Relaxed point defects in SiC (F-43m)

Each is one defect in a periodic cell, named by the atoms that it adds and removes. Nearby atoms may have rearranged, and its site needn't be the most stable one. Unless it was free, the lattice is the bulk crystal's, which may come from another functional.

One interstitial Fe atom (C36FeSi36, charge -2), loosely relaxed in r2SCAN:
73
Lattice="0 -4.3563 8.7126 8.7126 0 4.3563 -4.3563 8.7126 0" pbc="T T T"
Si -0.002 0.008 0.005
C 1.095 1.09 1.095
C -1.074 3.246 1.1
Si 2.185 -0.005 2.167
Si 0.014 2.169 2.184
Si -2.166 4.35 2.169
Si 0.021 6.531 2.158
C -1.078 1.067 3.247
C 1.113 3.259 3.246
C -1.071 5.452 3.237
C 1.094 -1.093 3.254
C 3.277 1.078 3.258
C 3.266 5.432 3.267
C 1.106 7.62 3.258
Si 4.366 -0.009 4.347
Si 2.187 2.172 4.342
Si 0.024 4.361 4.33
Si 4.372 4.36 4.342
Si -2.17 6.524 4.334
Si -0.005 -0.004 4.354
Si 6.538 2.179 4.358
Si 2.197 6.535 4.352
C 3.278 -1.109 5.429
C 1.108 1.066 5.422
C 5.448 1.078 5.443
C -1 3.327 5.353
C 3.273 3.26 5.43
C -3.265 5.448 5.423
C 1.112 5.449 5.425
C 5.446 5.432 5.448
C 3.263 7.622 5.448
Si 0.007 -2.188 6.528
Si 2.178 -0.023 6.519
Si 6.533 -0.015 6.534
Fe -2.167 2.171 6.523
Si 0.052 2.168 6.521
Si 4.353 2.168 6.526
Si -2.168 4.387 6.52
Si 2.189 4.354 6.521
Si 0.012 6.513 6.515
Si 4.36 6.531 6.526
C 1.109 -1.121 7.619
C 5.443 -1.113 7.603
C 3.258 1.069 7.598
C 1.112 3.264 7.617
C 5.441 3.265 7.6
C -1.068 5.44 7.616
C 3.276 5.436 7.613
C -1.002 1.003 7.689
C -3.337 3.331 7.69
Si 2.188 -2.205 8.706
Si 6.538 -2.189 8.698
Si 0.022 -0.023 8.716
Si 4.353 -0.022 8.692
Si -2.168 2.172 8.745
Si 2.189 2.165 8.701
Si 6.54 2.171 8.66
Si 0.005 4.341 8.691
Si 4.371 4.343 8.708
C 5.373 1.008 9.721
C 5.449 -3.274 9.79
C 3.269 -1.115 9.785
C 7.635 -1.113 9.783
C 1.119 1.074 9.803
C -1.067 3.272 9.801
C 3.264 3.27 9.785
Si 4.362 -2.186 10.878
Si 6.54 -0.051 10.882
Si 2.203 -0.015 10.88
Si 4.325 2.175 10.882
Si 2.189 4.362 10.881
C 7.616 -3.257 11.979
C 5.438 -1.109 11.983

One interstitial Fe atom (C36FeSi36, charge -1, atomic moments summing to 1 μB), loosely relaxed in r2SCAN:
73
Lattice="0 -4.3563 8.7126 8.7126 0 4.3563 -4.3563 8.7126 0" pbc="T T T"
C 1.088 1.094 1.097
C -1.082 3.257 1.103
Si 2.181 0.005 2.174
Si 0.005 2.176 2.186
Si -2.171 4.353 2.179
Si 0.017 6.539 2.173
C 1.087 -1.084 3.256
C -1.089 1.08 3.257
C 3.271 1.088 3.264
C 1.103 3.264 3.253
C 3.259 5.442 3.271
C -1.078 5.455 3.251
C 1.098 7.628 3.267
Si 2.182 2.179 4.348
Si 0.023 4.363 4.336
Si -2.175 6.541 4.337
Si -0.009 0.002 4.356
Si 4.359 0 4.353
Si 8.698 0.015 4.376
Si 6.532 2.184 4.367
Si 4.363 4.365 4.352
Si 2.185 6.543 4.358
C 3.273 -1.099 5.434
C 1.107 1.067 5.425
C 5.44 1.087 5.449
C -0.994 3.315 5.396
C 3.265 3.268 5.437
C -3.282 5.471 5.421
C 1.1 5.451 5.432
C 5.437 5.431 5.464
C 3.257 7.626 5.452
Si -0.005 -2.174 6.537
Si 2.176 -0.018 6.525
Si 6.526 -0.005 6.537
Fe -2.21 2.217 6.532
Si 0.078 2.165 6.53
Si 4.347 2.177 6.529
Si -2.185 4.444 6.51
Si 2.181 4.362 6.527
Si 0.008 6.527 6.519
Si 4.35 6.537 6.535
C 1.098 -1.108 7.625
C 5.439 -1.104 7.607
C 3.252 1.08 7.606
C 1.103 3.275 7.629
C 5.434 3.274 7.61
C 3.265 5.444 7.621
C -1.076 5.46 7.623
C -1.007 1.031 7.685
C -3.292 3.331 7.726
Si 2.178 -2.19 8.715
Si 6.53 -2.178 8.705
Si 0.017 -0.013 8.726
Si 4.34 -0.026 8.689
Si 2.179 2.173 8.71
Si 6.511 2.172 8.662
Si 0.003 4.358 8.705
Si 4.36 4.354 8.714
Si -2.175 2.172 8.792
C 5.371 1.004 9.723
C 5.443 -3.261 9.799
C 3.259 -1.104 9.795
C 7.624 -1.097 9.792
C 1.107 1.084 9.81
C -1.067 3.279 9.813
C 3.254 3.28 9.795
Si 4.354 -2.175 10.886
Si 2.189 -0.008 10.886
Si 6.53 -0.044 10.891
Si 4.3 2.157 10.852
Si 2.176 4.37 10.89
C 7.611 -3.255 11.985
C 5.436 -1.098 11.991

One interstitial Fe atom (C36FeSi36, charge +1, atomic moments summing to 0.9 μB), loosely relaxed in r2SCAN:
73
Lattice="0 -4.3563 8.7126 8.7126 0 4.3563 -4.3563 8.7126 0" pbc="T T T"
Si -0.035 0.062 0.056
C 1.103 1.11 1.104
C -1.088 3.261 1.091
Si 2.184 0.012 2.185
Si 0.009 2.185 2.182
Si -2.171 4.343 2.191
Si 2.16 4.327 2.169
Si 0.026 6.53 2.193
C -1.074 1.081 3.248
C 1.093 -1.08 3.254
C 3.276 1.089 3.266
C 1.092 3.258 3.262
C -1.082 5.444 3.263
C 3.235 5.417 3.27
C 1.102 7.625 3.272
Si 0.003 -0.002 4.35
Si 2.19 2.177 4.347
Si 0.023 4.36 4.338
Si -2.171 6.554 4.332
Si 4.364 0.003 4.354
Si 6.53 2.179 4.363
Si 4.359 4.353 4.354
Si 2.181 6.54 4.356
C 3.277 -1.092 5.433
C 1.102 1.077 5.427
C 5.448 1.088 5.447
C -1.047 3.282 5.417
C 3.268 3.267 5.44
C 1.098 5.444 5.438
C -3.272 5.475 5.411
C 3.268 7.623 5.447
C 5.437 5.422 5.474
Si 0.005 -2.178 6.53
Si 2.182 -0.014 6.521
Si 6.533 -0.002 6.532
Si 0.071 2.173 6.524
Si 4.35 2.173 6.525
Si 2.188 4.361 6.527
Si -2.125 4.509 6.481
Si 0.022 6.545 6.516
Si 4.356 6.539 6.542
Fe -2.415 2.293 6.69
C 1.1 -1.104 7.616
C 5.456 -1.096 7.61
C -1.031 1.051 7.634
C 3.261 1.08 7.609
C 1.092 3.275 7.615
C 5.439 3.262 7.619
C 3.271 5.443 7.618
C -1.053 5.484 7.629
C -3.23 3.447 7.736
Si 6.531 2.163 8.636
Si 2.185 -2.176 8.713
Si 6.536 -2.187 8.703
Si 0.02 -0.03 8.712
Si 4.341 -0.037 8.673
Si 2.159 2.167 8.687
Si 0.008 4.36 8.709
Si 4.36 4.355 8.705
Si -2.111 2.109 8.863
C 5.437 1.01 9.72
C 5.45 -3.268 9.8
C 3.269 -1.094 9.798
C 7.634 -1.102 9.79
C 1.09 1.08 9.795
C -1.06 3.278 9.835
C 3.239 3.269 9.775
Si 4.19 2.042 10.761
Si 4.354 -2.186 10.885
Si 6.529 -0.079 10.88
Si 2.174 4.358 10.893
C 7.617 -3.258 11.975
C 5.439 -1.098 11.983

One interstitial Fe atom (C36FeSi36, charge +3, atomic moments summing to 0.8 μB), loosely relaxed in r2SCAN:
73
Lattice="0 -4.3563 8.7126 8.7126 0 4.3563 -4.3563 8.7126 0" pbc="T T T"
C 1.099 1.074 1.07
C -1.094 3.251 1.066
Si 2.177 -0.005 2.178
Si 0.007 2.162 2.15
Si -2.171 4.34 2.159
Si 0.016 6.517 2.179
C 1.089 -1.103 3.245
C -1.077 1.057 3.226
C 1.087 3.241 3.248
C 3.269 1.07 3.253
C -1.094 5.425 3.251
C 3.247 5.416 3.261
C 1.092 7.608 3.254
Si 0.008 -0.024 4.329
Si 4.357 -0.019 4.339
Si 2.197 2.163 4.326
Si 4.352 4.336 4.343
Si 0.037 4.365 4.309
Si -2.172 6.535 4.327
Si 2.167 6.526 4.345
Si 8.679 0.009 4.372
Si 6.534 2.144 4.352
C 3.271 -1.109 5.425
C 1.115 1.056 5.409
C 5.443 1.069 5.428
C -1.071 3.282 5.422
C 3.264 3.254 5.419
C -3.279 5.45 5.408
C 1.09 5.429 5.438
C 5.43 5.421 5.445
C 3.266 7.6 5.429
Si 0.001 -2.201 6.526
Si 2.195 -0.034 6.514
Si 6.524 -0.03 6.5
Fe -2.17 2.14 6.517
Si 0.172 2.159 6.518
Si 4.343 2.157 6.492
Si 2.197 4.35 6.51
Si -2.174 4.491 6.513
Si 0.01 6.529 6.508
Si 4.347 6.525 6.531
C 1.092 -1.106 7.601
C 5.453 -1.105 7.608
C -1.061 1.06 7.63
C 3.269 1.076 7.604
C -3.278 3.281 7.631
C 1.114 3.271 7.617
C 5.425 3.266 7.576
C 3.269 5.429 7.602
C -1.073 5.455 7.621
Si 6.506 2.141 8.531
Si 2.177 -2.19 8.704
Si 6.528 -2.217 8.68
Si 4.319 -0.057 8.66
Si 0.037 -0.049 8.726
Si 2.18 2.155 8.694
Si 0.007 4.347 8.702
Si 4.35 4.347 8.686
Si -2.172 2.171 8.86
C 5.41 1.07 9.748
C 5.442 -3.281 9.783
C 3.267 -1.106 9.793
C 7.637 -1.131 9.761
C 1.091 1.077 9.786
C -1.07 3.27 9.814
C 3.242 3.274 9.771
Si 4.343 -2.217 10.87
Si 6.538 -0.193 10.87
Si 2.168 -0.032 10.873
Si 4.197 2.156 10.856
Si 2.159 4.352 10.88
C 7.622 -3.286 11.959
C 5.429 -1.129 11.975
